Relaxed crystal structures

CaHfRu6B4 (Pmmm), relaxed in r2SCAN:
{"group": "Pmmm", "cell": {"a": 2.976, "b": 5.508, "c": 9.389}, "sites": [["Ca", "1a", 0, 0, 0], ["Hf", "1g", 0, 0.5, 0.5], ["Ru", "1d", 0.5, 0, 0.5], ["Ru", "1f", 0.5, 0.5, 0], ["Ru", "4v", 0.5, 0.2636, 0.2653], ["B", "2q", 0, 0, 0.3284], ["B", "2r", 0, 0.5, 0.1647]]}

CaPt2B (P6222), relaxed in r2SCAN:
{"group": "P6_222", "cell": {"a": 5.491, "c": 7.471}, "sites": [["Ca", "3c", 0.5, 0, 0], ["Pt", "6i", 0.1462, 0.2924, 0], ["B", "3d", 0.5, 0, 0.5]]}

CaMg6B2 (P3m1), relaxed in PBEsol:
{"group": "P3m1", "cell": {"a": 3.215, "c": 19.23}, "sites": [["B", "1b", "1/3", "2/3", 0], ["B", "1c", "2/3", "1/3", -0.0005], ["Mg", "1a", 0, 0, 0.0815], ["Mg", "1b", "1/3", "2/3", 0.2184], ["Mg", "1a", 0, 0, 0.3508], ["Mg", "1b", "1/3", "2/3", 0.4827], ["Mg", "1a", 0, 0, 0.6141], ["Mg", "1b", "1/3", "2/3", 0.7469], ["Ca", "1a", 0, 0, 0.9016]]}

CaMg6ZrB4 (P3m1), relaxed in r2SCAN:
{"group": "P3m1", "cell": {"a": 3.191, "c": 23.012}, "sites": [["Zr", "1a", 0, 0, 0], ["B", "1b", "1/3", "2/3", 0.0769], ["B", "1c", "2/3", "1/3", 0.0765], ["Mg", "1a", 0, 0, 0.1495], ["Mg", "1b", "1/3", "2/3", 0.2636], ["Mg", "1a", 0, 0, 0.375], ["Mg", "1b", "1/3", "2/3", 0.4861], ["Mg", "1a", 0, 0, 0.5968], ["Mg", "1b", "1/3", "2/3", 0.7081], ["Ca", "1a", 0, 0, 0.8377], ["B", "1b", "1/3", "2/3", 0.9236], ["B", "1c", "2/3", "1/3", 0.9237]]}

CaMg6ZrB4 (P3m1), relaxed in PBEsol:
{"group": "P3m1", "cell": {"a": 3.179, "c": 22.885}, "sites": [["Zr", "1a", 0, 0, 0], ["B", "1b", "1/3", "2/3", 0.0761], ["B", "1c", "2/3", "1/3", 0.0758], ["Mg", "1a", 0, 0, 0.1491], ["Mg", "1b", "1/3", "2/3", 0.263], ["Mg", "1a", 0, 0, 0.3748], ["Mg", "1b", "1/3", "2/3", 0.4863], ["Mg", "1a", 0, 0, 0.5975], ["Mg", "1b", "1/3", "2/3", 0.7093], ["Ca", "1a", 0, 0, 0.8388], ["B", "1b", "1/3", "2/3", 0.9242], ["B", "1c", "2/3", "1/3", 0.9243]]}

CaPd3B (Pm-3m), relaxed in r2SCAN:
{"group": "Pm-3m", "cell": {"a": 4.272}, "sites": [["Ca", "1a", 0, 0, 0], ["B", "1b", 0.5, 0.5, 0.5], ["Pd", "3c", 0, 0.5, 0.5]]}

CaScMg6B4 (P3m1), relaxed in r2SCAN:
{"group": "P3m1", "cell": {"a": 3.195, "c": 22.825}, "sites": [["Sc", "1a", 0, 0, 0], ["B", "1b", "1/3", "2/3", 0.076], ["B", "1c", "2/3", "1/3", 0.0755], ["Mg", "1a", 0, 0, 0.1475], ["Mg", "1b", "1/3", "2/3", 0.2623], ["Mg", "1a", 0, 0, 0.3742], ["Mg", "1b", "1/3", "2/3", 0.4855], ["Mg", "1a", 0, 0, 0.5966], ["Mg", "1b", "1/3", "2/3", 0.7088], ["Ca", "1a", 0, 0, 0.8388], ["B", "1b", "1/3", "2/3", 0.9247], ["B", "1c", "2/3", "1/3", 0.9249]]}
